Relaxed structures from a DFT study of Pd on Ir's site at the top of the slip by 1/6[11-2] on (111) in Ir (Fm-3m)

They can include metastable forms and reference structures, such as a clean host or a free molecule. Learned potentials proposed many of the starting structures, and made any amorphous part.

A guest at one site (Ir119Pd), relaxed in r2SCAN with the slip held:
120
Lattice="8.1569 -4.7094 0 0 9.4187 0 -0.571 1.2401 22.2693" pbc="T T T"
Ir 5.438 -1.57 1.075
Ir 1.359 0.785 1.074
Ir 4.079 0.785 1.074
Ir 6.798 0.785 1.076
Ir 0.001 3.139 1.074
Ir 2.719 3.139 1.076
Ir 5.437 3.139 1.074
Ir 1.359 5.495 1.075
Ir 4.078 5.494 1.075
Ir 6.798 5.494 1.076
Ir 0 7.849 1.075
Ir 2.719 7.85 1.074
Ir 4.078 -0.786 3.292
Ir 6.795 -0.783 3.3
Ir 0 1.571 3.292
Ir 2.719 1.569 3.296
Ir 5.438 1.571 3.292
Ir 1.359 3.925 3.292
Ir 4.079 3.924 3.292
Ir 6.801 3.926 3.301
Ir 0 6.279 3.294
Ir 2.719 6.277 3.3
Ir 5.438 6.278 3.293
Ir 1.36 8.633 3.292
Ir 6.798 -2.356 5.516
Ir 2.72 0 5.516
Ir 5.437 0.002 5.518
Ir 1.36 2.356 5.516
Ir 4.079 2.355 5.515
Ir 6.796 2.352 5.515
Ir 0.003 4.709 5.515
Ir 2.72 4.707 5.518
Ir 5.436 4.71 5.515
Ir 1.359 7.065 5.516
Ir 4.079 7.067 5.515
Ir -0.001 9.418 5.513
Ir 5.439 -1.568 7.731
Ir 1.347 0.778 7.703
Ir 4.085 0.78 7.722
Ir 6.799 0.784 7.73
Ir 0.01 3.136 7.741
Ir 2.717 3.148 7.721
Ir 5.428 3.134 7.739
Ir 1.362 5.495 7.731
Ir 4.08 5.496 7.73
Ir 6.799 5.492 7.731
Ir -0.001 7.851 7.732
Ir 2.72 7.859 7.741
Ir 4.087 -0.813 9.939
Ir 6.794 -0.784 9.938
Ir -0.013 1.57 9.934
Ir 5.455 1.566 9.941
Ir 1.34 3.946 9.939
Ir 4.083 3.94 9.941
Ir 6.795 3.923 9.938
Ir 0.001 6.278 9.936
Ir 2.718 6.275 9.937
Ir 5.439 6.282 9.936
Ir 1.354 8.623 9.935
Pd 2.733 1.579 9.973
Ir 0.797 0.46 12.247
Ir 4.869 -1.902 12.265
Ir 7.591 -1.899 12.257
Ir 3.515 0.44 12.294
Ir 6.223 0.456 12.262
Ir 2.139 2.825 12.294
Ir 4.856 2.804 12.252
Ir 7.584 2.811 12.26
Ir 0.787 5.167 12.266
Ir 3.507 5.162 12.261
Ir 6.227 5.163 12.261
Ir 2.15 7.523 12.258
Ir 7.585 -3.47 14.464
Ir 3.509 -1.115 14.469
Ir 6.228 -1.117 14.467
Ir 2.147 1.239 14.464
Ir 4.87 1.242 14.471
Ir 7.583 1.24 14.467
Ir 0.79 3.596 14.47
Ir 3.509 3.596 14.472
Ir 6.226 3.594 14.465
Ir 4.866 5.947 14.467
Ir 2.147 5.952 14.467
Ir 0.786 8.305 14.464
Ir 6.227 -2.685 16.684
Ir 2.147 -0.33 16.684
Ir 4.868 -0.33 16.685
Ir 7.587 -0.33 16.681
Ir 0.788 2.025 16.685
Ir 3.507 2.025 16.685
Ir 6.226 2.025 16.685
Ir 2.148 4.38 16.686
Ir 4.868 4.38 16.684
Ir 7.586 4.38 16.683
Ir 0.788 6.735 16.683
Ir 3.507 6.736 16.682
Ir 4.867 -1.9 18.904
Ir 7.585 -1.899 18.904
Ir 0.788 0.455 18.904
Ir 3.507 0.455 18.905
Ir 6.225 0.456 18.909
Ir 2.148 2.81 18.907
Ir 4.868 2.81 18.903
Ir 7.586 2.81 18.905
Ir 0.788 5.165 18.904
Ir 3.508 5.164 18.907
Ir 6.226 5.165 18.907
Ir 2.148 7.519 18.906
Ir 7.586 -3.469 21.125
Ir 3.508 -1.115 21.125
Ir 6.227 -1.115 21.124
Ir 2.148 1.24 21.123
Ir 4.866 1.24 21.126
Ir 7.586 1.241 21.125
Ir 0.789 3.595 21.123
Ir 3.507 3.594 21.123
Ir 6.226 3.594 21.125
Ir 2.148 5.949 21.125
Ir 4.867 5.95 21.126
Ir 0.789 8.304 21.125

A guest at one site (Ir119Pd), relaxed in r2SCAN with the slip held:
120
Lattice="8.1569 -4.7094 0 0 9.4187 0 -0.571 1.2401 22.2693" pbc="T T T"
Ir 5.435 -1.569 1.08
Ir 1.359 0.785 1.075
Ir 4.079 0.786 1.072
Ir 6.798 0.785 1.075
Ir 0 3.14 1.072
Ir 2.72 3.14 1.073
Ir 5.44 3.141 1.081
Ir 1.359 5.492 1.08
Ir 4.079 5.495 1.075
Ir 6.797 5.494 1.073
Ir 0 7.848 1.073
Ir 2.719 7.848 1.073
Ir 4.077 -0.784 3.298
Ir 6.798 -0.785 3.294
Ir -0.001 1.57 3.291
Ir 2.719 1.57 3.292
Ir 5.437 1.569 3.295
Ir 1.36 3.922 3.298
Ir 4.077 3.924 3.295
Ir 6.799 3.925 3.299
Ir -0.001 6.28 3.294
Ir 2.719 6.28 3.295
Ir 5.439 6.278 3.294
Ir 1.36 8.633 3.291
Ir 6.806 -2.358 5.522
Ir 2.73 -0.006 5.497
Ir 5.437 -0.003 5.517
Ir 1.36 2.368 5.497
Ir 4.071 2.35 5.524
Ir 6.798 2.355 5.517
Ir 0.002 4.711 5.516
Ir 2.717 4.71 5.517
Ir 5.438 4.708 5.517
Ir 1.36 7.072 5.522
Ir 4.081 7.066 5.516
Ir -0.013 9.411 5.494
Ir 5.44 -1.57 7.737
Pd 1.349 0.78 7.719
Ir 4.098 0.787 7.735
Ir 6.798 0.783 7.733
Ir 5.439 3.14 7.735
Ir -0.004 3.155 7.734
Ir 2.73 3.155 7.736
Ir 1.36 5.496 7.736
Ir 4.078 5.496 7.732
Ir 6.776 5.495 7.733
Ir -0.01 7.831 7.734
Ir 2.73 7.838 7.735
Ir 4.071 -0.778 9.934
Ir 6.798 -0.788 9.941
Ir 5.439 1.573 9.941
Ir 1.363 3.915 9.934
Ir 4.083 3.924 9.941
Ir 6.805 3.928 9.929
Ir -0.003 6.277 9.94
Ir 2.716 6.28 9.94
Ir 5.435 6.278 9.939
Ir -0.002 1.578 9.956
Ir 2.713 1.567 9.958
Ir 1.367 8.629 9.956
Ir 4.867 -1.898 12.261
Ir 7.585 -1.904 12.26
Ir 0.793 0.459 12.263
Ir 3.51 0.453 12.267
Ir 6.225 0.457 12.263
Ir 2.147 2.813 12.268
Ir 4.865 2.809 12.262
Ir 7.586 2.81 12.26
Ir 0.789 5.164 12.261
Ir 3.508 5.163 12.263
Ir 6.227 5.165 12.259
Ir 2.143 7.521 12.259
Ir 7.585 -3.47 14.469
Ir 3.506 -1.115 14.465
Ir 6.227 -1.114 14.466
Ir 2.149 1.241 14.47
Ir 4.868 1.24 14.468
Ir 7.586 1.24 14.466
Ir 0.788 3.594 14.465
Ir 3.508 3.596 14.468
Ir 6.226 3.595 14.466
Ir 4.867 5.95 14.466
Ir 2.149 5.95 14.466
Ir 0.787 8.303 14.468
Ir 6.226 -2.684 16.682
Ir 2.149 -0.33 16.683
Ir 4.866 -0.33 16.686
Ir 7.586 -0.329 16.682
Ir 0.789 2.025 16.686
Ir 3.508 2.026 16.683
Ir 6.227 2.024 16.683
Ir 2.148 4.379 16.684
Ir 4.867 4.38 16.684
Ir 7.585 4.379 16.683
Ir 0.789 6.735 16.684
Ir 3.508 6.734 16.682
Ir 4.867 -1.9 18.905
Ir 7.586 -1.899 18.903
Ir 0.788 0.455 18.904
Ir 3.508 0.455 18.906
Ir 6.226 0.456 18.906
Ir 2.148 2.81 18.904
Ir 4.867 2.81 18.906
Ir 7.586 2.81 18.905
Ir 0.788 5.165 18.905
Ir 3.507 5.165 18.906
Ir 6.226 5.165 18.905
Ir 2.148 7.519 18.905
Ir 7.586 -3.469 21.124
Ir 3.508 -1.115 21.125
Ir 6.227 -1.115 21.123
Ir 2.148 1.241 21.123
Ir 4.867 1.24 21.126
Ir 7.586 1.241 21.125
Ir 0.788 3.595 21.125
Ir 3.506 3.594 21.122
Ir 6.226 3.595 21.125
Ir 2.148 5.95 21.126
Ir 4.867 5.949 21.125
Ir 0.788 8.305 21.122

A guest at one site (Ir119Pd), relaxed in r2SCAN with the slip held:
120
Lattice="8.1569 -4.7094 0 0 9.4187 0 -0.571 1.2401 22.2693" pbc="T T T"
Ir 5.439 -1.571 1.075
Ir 1.36 0.784 1.072
Ir 4.076 0.786 1.078
Ir 6.799 0.785 1.075
Ir -0.001 3.14 1.072
Ir 2.719 3.14 1.073
Ir 5.437 3.138 1.074
Ir 1.36 5.492 1.078
Ir 4.077 5.494 1.074
Ir 6.8 5.496 1.079
Ir -0.001 7.85 1.075
Ir 2.72 7.85 1.075
Ir 4.08 -0.784 3.295
Ir 6.805 -0.789 3.301
Ir -0.009 1.564 3.277
Ir 2.729 1.564 3.275
Ir 5.438 1.567 3.295
Ir 1.36 3.937 3.275
Ir 4.072 3.92 3.301
Ir 6.795 3.926 3.294
Ir 0.001 6.281 3.295
Ir 2.717 6.28 3.294
Ir 5.438 6.276 3.294
Ir 1.359 8.641 3.301
Ir 6.78 -2.355 5.518
Ir 2.728 -0.017 5.516
Ir 5.438 0 5.518
Pd 1.36 2.354 5.516
Ir 4.096 2.354 5.517
Ir 6.797 2.355 5.518
Ir -0.01 4.726 5.516
Ir 2.727 4.725 5.516
Ir 5.438 4.709 5.517
Ir 1.36 7.064 5.518
Ir 4.08 7.064 5.517
Ir -0.009 9.404 5.518
Ir 5.439 -1.567 7.735
Ir 4.071 0.788 7.728
Ir 6.795 0.784 7.734
Ir 5.437 3.141 7.735
Ir 1.359 5.487 7.728
Ir 4.08 5.493 7.735
Ir 6.804 5.498 7.728
Ir 0.002 7.848 7.736
Ir 2.718 7.847 7.734
Ir 1.358 0.774 7.752
Ir -0.01 3.144 7.752
Ir 2.732 3.147 7.752
Ir 4.078 -0.785 9.939
Ir 6.802 -0.784 9.935
Ir -0.002 1.568 9.943
Ir 2.719 1.567 9.944
Ir 5.438 1.571 9.939
Ir 1.358 3.925 9.944
Ir 4.074 3.922 9.934
Ir 6.797 3.925 9.94
Ir 0 6.279 9.939
Ir 2.72 6.278 9.938
Ir 5.438 6.279 9.94
Ir 1.362 8.638 9.935
Ir 4.867 -1.9 12.262
Ir 7.585 -1.899 12.266
Ir 0.788 0.454 12.264
Ir 3.508 0.456 12.264
Ir 6.227 0.453 12.257
Ir 2.147 2.81 12.264
Ir 4.868 2.81 12.261
Ir 7.585 2.81 12.263
Ir 0.789 5.164 12.264
Ir 3.508 5.165 12.26
Ir 6.227 5.165 12.262
Ir 2.147 7.521 12.257
Ir 7.585 -3.47 14.466
Ir 3.507 -1.114 14.465
Ir 6.226 -1.114 14.466
Ir 2.149 1.24 14.467
Ir 4.867 1.241 14.468
Ir 7.586 1.24 14.465
Ir 0.789 3.595 14.47
Ir 3.508 3.595 14.465
Ir 6.226 3.594 14.466
Ir 2.149 5.949 14.467
Ir 4.866 5.949 14.467
Ir 0.789 8.304 14.467
Ir 6.226 -2.684 16.683
Ir 2.148 -0.33 16.683
Ir 4.867 -0.33 16.683
Ir 7.587 -0.33 16.681
Ir 0.788 2.024 16.682
Ir 3.507 2.025 16.684
Ir 6.227 2.025 16.684
Ir 2.148 4.38 16.682
Ir 4.867 4.379 16.684
Ir 7.586 4.379 16.683
Ir 0.788 6.735 16.683
Ir 3.507 6.735 16.684
Ir 4.867 -1.9 18.905
Ir 7.586 -1.9 18.905
Ir 0.789 0.457 18.903
Ir 3.507 0.455 18.906
Ir 6.227 0.455 18.902
Ir 2.148 2.81 18.904
Ir 4.867 2.81 18.906
Ir 7.586 2.81 18.905
Ir 0.788 5.164 18.905
Ir 3.506 5.164 18.903
Ir 6.226 5.164 18.905
Ir 2.148 7.519 18.905
Ir 7.586 -3.47 21.122
Ir 3.508 -1.115 21.124
Ir 6.226 -1.114 21.122
Ir 2.148 1.239 21.122
Ir 4.864 1.242 21.129
Ir 7.585 1.24 21.122
Ir 0.788 3.595 21.124
Ir 3.508 3.595 21.122
Ir 6.227 3.595 21.124
Ir 2.149 5.95 21.122
Ir 4.869 5.951 21.129
Ir 0.788 8.301 21.129

A guest at one site (Ir119Pd), relaxed in r2SCAN with the slip held:
120
Lattice="8.1569 -4.7094 0 0 9.4187 0 -0.571 1.2401 22.2693" pbc="T T T"
Ir 5.44 -1.568 1.074
Ir 1.35 0.779 1.057
Ir 4.088 0.78 1.056
Ir 6.798 0.782 1.075
Ir 0.008 3.135 1.081
Ir 5.43 3.135 1.081
Ir 2.719 3.151 1.056
Ir 1.361 5.496 1.074
Ir 4.077 5.495 1.074
Ir 6.797 5.492 1.074
Ir -0.002 7.85 1.074
Ir 2.719 7.857 1.081
Ir 4.088 -0.801 3.295
Ir 6.797 -0.785 3.295
Ir -0.019 1.57 3.295
Pd 2.72 1.57 3.297
Ir 5.457 1.57 3.295
Ir 1.35 3.941 3.295
Ir 4.088 3.941 3.295
Ir 6.798 3.925 3.295
Ir -0.001 6.279 3.295
Ir 2.719 6.279 3.295
Ir 5.438 6.279 3.295
Ir 1.35 8.618 3.295
Ir 6.798 -2.352 5.518
Ir 2.719 -0.013 5.537
Ir 5.43 0.004 5.512
Ir 1.349 2.361 5.537
Ir 4.088 2.36 5.537
Ir 6.798 2.357 5.518
Ir -0.002 4.708 5.518
Ir 2.719 4.701 5.511
Ir 5.44 4.709 5.519
Ir 1.361 7.063 5.518
Ir 4.077 7.062 5.518
Ir 0.007 9.423 5.512
Ir 5.436 -1.57 7.734
Ir 1.36 0.785 7.737
Ir 4.079 0.785 7.737
Ir 6.796 0.786 7.735
Ir 0.001 3.139 7.732
Ir 2.719 3.14 7.737
Ir 5.437 3.139 7.732
Ir 1.358 5.493 7.734
Ir 4.079 5.492 7.735
Ir 6.798 5.496 7.735
Ir 0.002 7.849 7.734
Ir 2.719 7.851 7.732
Ir 4.079 -0.785 9.941
Ir 6.797 -0.788 9.934
Ir 0 1.57 9.941
Ir 2.719 1.57 9.939
Ir 5.438 1.57 9.941
Ir 1.36 3.925 9.941
Ir 4.079 3.924 9.941
Ir 6.798 3.925 9.934
Ir 0 6.279 9.94
Ir 2.717 6.281 9.934
Ir 5.438 6.279 9.94
Ir 1.36 8.633 9.941
Ir 4.867 -1.9 12.261
Ir 7.586 -1.899 12.26
Ir 0.789 0.455 12.262
Ir 3.508 0.455 12.262
Ir 6.227 0.457 12.264
Ir 2.148 2.81 12.264
Ir 4.867 2.81 12.261
Ir 7.585 2.809 12.26
Ir 0.787 5.165 12.261
Ir 3.509 5.165 12.263
Ir 6.225 5.164 12.261
Ir 2.148 7.519 12.262
Ir 7.585 -3.469 14.466
Ir 3.508 -1.115 14.467
Ir 6.227 -1.115 14.466
Ir 2.148 1.24 14.465
Ir 4.867 1.24 14.467
Ir 7.586 1.241 14.468
Ir 0.789 3.595 14.464
Ir 3.507 3.595 14.465
Ir 6.226 3.594 14.467
Ir 2.148 5.949 14.466
Ir 4.867 5.95 14.468
Ir 0.788 8.304 14.466
Ir 6.226 -2.685 16.684
Ir 2.148 -0.328 16.681
Ir 4.867 -0.33 16.684
Ir 7.587 -0.331 16.681
Ir 0.788 2.025 16.683
Ir 3.508 2.025 16.682
Ir 6.227 2.025 16.684
Ir 2.148 4.38 16.683
Ir 4.866 4.379 16.681
Ir 7.586 4.38 16.683
Ir 0.789 6.735 16.684
Ir 3.507 6.734 16.683
Ir 4.867 -1.9 18.904
Ir 7.585 -1.899 18.902
Ir 0.788 0.454 18.902
Ir 3.507 0.454 18.902
Ir 6.224 0.457 18.91
Ir 2.148 2.81 18.904
Ir 4.868 2.81 18.902
Ir 7.586 2.81 18.904
Ir 0.788 5.164 18.902
Ir 3.508 5.165 18.902
Ir 6.229 5.166 18.909
Ir 2.148 7.517 18.91
Ir 7.588 -3.469 21.127
Ir 3.508 -1.113 21.124
Ir 6.227 -1.116 21.124
Ir 2.148 1.24 21.121
Ir 4.865 1.241 21.127
Ir 7.588 1.24 21.124
Ir 0.788 3.595 21.122
Ir 3.508 3.595 21.121
Ir 6.225 3.594 21.124
Ir 2.148 5.947 21.127
Ir 4.866 5.949 21.124
Ir 0.787 8.306 21.124

A guest at one site (Ir119Pd), relaxed in r2SCAN with the slip held:
120
Lattice="8.1569 -4.7094 0 0 9.4187 0 -0.571 1.2401 22.2693" pbc="T T T"
Ir 5.438 -1.57 1.076
Pd 1.359 0.785 1.075
Ir 4.097 0.785 1.075
Ir 6.797 0.785 1.075
Ir 5.438 3.14 1.076
Ir -0.01 3.156 1.076
Ir 2.728 3.155 1.075
Ir 1.36 5.494 1.076
Ir 4.079 5.494 1.075
Ir 6.779 5.494 1.076
Ir -0.009 7.834 1.076
Ir 2.729 7.833 1.076
Ir 4.07 -0.781 3.29
Ir 6.795 -0.786 3.296
Ir -0.01 1.575 3.315
Ir 2.73 1.576 3.315
Ir 5.438 1.572 3.296
Ir 1.359 3.916 3.289
Ir 4.08 3.924 3.297
Ir 6.805 3.928 3.289
Ir 0.002 6.278 3.296
Ir 2.718 6.277 3.296
Ir 5.438 6.282 3.296
Ir 1.359 8.622 3.315
Ir 6.799 -2.356 5.515
Ir 2.72 0 5.52
Ir 5.437 0.001 5.518
Ir 1.36 2.355 5.52
Ir 4.076 2.354 5.515
Ir 6.799 2.355 5.518
Ir 0 4.708 5.517
Ir 2.719 4.708 5.518
Ir 5.439 4.711 5.518
Ir 1.359 7.067 5.514
Ir 4.077 7.064 5.518
Ir 0 9.419 5.521
Ir 5.441 -1.571 7.73
Ir 1.36 0.785 7.734
Ir 4.079 0.784 7.737
Ir 6.797 0.785 7.735
Ir 0 3.14 7.736
Ir 2.719 3.141 7.737
Ir 5.434 3.137 7.729
Ir 1.36 5.497 7.73
Ir 4.078 5.494 7.734
Ir 6.797 5.494 7.737
Ir -0.001 7.848 7.736
Ir 2.719 7.849 7.736
Ir 4.077 -0.785 9.942
Ir 6.797 -0.785 9.937
Ir 0.001 1.57 9.941
Ir 2.719 1.57 9.938
Ir 5.438 1.57 9.938
Ir 1.359 3.924 9.94
Ir 4.079 3.925 9.939
Ir 6.798 3.925 9.94
Ir 0 6.279 9.939
Ir 2.719 6.278 9.938
Ir 5.437 6.279 9.938
Ir 1.359 8.634 9.938
Ir 4.867 -1.899 12.261
Ir 7.586 -1.9 12.26
Ir 0.788 0.455 12.261
Ir 3.507 0.455 12.263
Ir 6.227 0.456 12.262
Ir 2.149 2.81 12.261
Ir 4.867 2.809 12.261
Ir 7.586 2.81 12.262
Ir 0.788 5.164 12.262
Ir 3.508 5.165 12.262
Ir 6.226 5.165 12.262
Ir 2.148 7.519 12.262
Ir 7.585 -3.469 14.466
Ir 3.508 -1.115 14.467
Ir 6.227 -1.115 14.464
Ir 2.148 1.241 14.465
Ir 4.867 1.24 14.467
Ir 7.586 1.241 14.467
Ir 0.789 3.594 14.466
Ir 3.507 3.595 14.465
Ir 6.226 3.595 14.467
Ir 2.148 5.95 14.467
Ir 4.867 5.949 14.467
Ir 0.789 8.305 14.465
Ir 6.226 -2.684 16.68
Ir 2.148 -0.331 16.681
Ir 4.865 -0.328 16.688
Ir 7.585 -0.33 16.68
Ir 0.789 2.025 16.683
Ir 3.508 2.026 16.68
Ir 6.226 2.025 16.682
Ir 2.149 4.38 16.681
Ir 4.869 4.381 16.688
Ir 7.586 4.379 16.681
Ir 0.788 6.732 16.687
Ir 3.507 6.734 16.682
Ir 4.868 -1.901 18.904
Ir 7.585 -1.899 18.902
Ir 0.789 0.455 18.901
Ir 3.505 0.456 18.907
Ir 6.228 0.455 18.904
Ir 2.148 2.81 18.901
Ir 4.866 2.809 18.904
Ir 7.585 2.811 18.904
Ir 0.788 5.162 18.907
Ir 3.506 5.165 18.904
Ir 6.228 5.165 18.907
Ir 2.149 7.521 18.904
Ir 7.575 -3.476 21.105
Ir 3.509 -1.114 21.124
Ir 6.235 -1.119 21.131
Ir 2.158 1.235 21.106
Ir 4.867 1.238 21.124
Ir 7.587 1.242 21.124
Ir 0.789 3.606 21.106
Ir 3.5 3.591 21.131
Ir 6.225 3.596 21.123
Ir 4.866 5.947 21.124
Ir 2.147 5.951 21.123
Ir 0.788 8.312 21.131
